Relaxed surfaces of Zr2GaZn3 (R-3m)

Miller indices refer to the conventional cell with roughly a = 5.2 Å, c = 12.7 Å. A slab's termination, or an adsorbate's site, needn't be the most stable one. Unless it was free, the lattice is the bulk crystal's, which may come from another functional.

A (0001) slab (2 Ga, 6 Zn and 4 Zr atoms, net moment 0.7 μB), relaxed in RPBE with the first 6 atoms held:
12
Lattice="5.2364 0 0 -2.6182 4.5348 0 0 0 22.1428" pbc="T T F"
Zn 0 1.514 6.274
Zn -1.307 3.778 6.274
Zn 1.307 3.778 6.274
Zr 2.618 1.512 7.93
Ga 0 0 8.456
Zr 0 3.023 8.982
Zn 1.323 0.764 10.687
Zn 3.913 0.764 10.687
Zn 2.618 3.007 10.687
Zr 0 3.023 12.287
Ga 2.618 1.512 13.132
Zr 0 0 13.2

A (0001) slab (2 Ga, 6 Zn and 4 Zr atoms, net moment 0.9 μB), relaxed in RPBE with the first 6 atoms held:
12
Lattice="5.2364 0 0 -2.6182 4.5348 0 0 0 22.1428" pbc="T T F"
Zr 0 0 6.459
Ga 2.618 1.512 6.542
Zr 0 3.023 7.373
Zn 1.309 0.756 8.982
Zn 3.927 0.756 8.982
Zn 2.618 3.023 8.982
Zr 0 3.023 10.721
Ga 0 0 11.175
Zr 2.618 1.512 11.789
Zn 0 1.509 13.394
Zn -1.312 3.781 13.394
Zn 1.312 3.781 13.394

A (0001) slab with C added as an adsorbate (1 C, 2 Ga, 6 Zn and 4 Zr atoms, net moment 1.3 μB), relaxed in RPBE with the first 6 atoms held:
13
Lattice="5.2364 0 0 -2.6182 4.5348 0 0 0 22.1428" pbc="T T F"
Zn 0 1.514 6.274
Zn -1.307 3.778 6.274
Zn 1.307 3.778 6.274
Zr 2.618 1.512 7.93
Ga 0 0 8.456
Zr 0 3.023 8.982
Zn 1.303 0.779 10.662
Zn 3.912 0.788 10.684
Zn 2.604 3.033 10.702
Zr -0.012 3.042 12.302
Ga 2.755 1.433 13.131
Zr 0.014 0.056 13.439
C 0.881 1.926 13.815
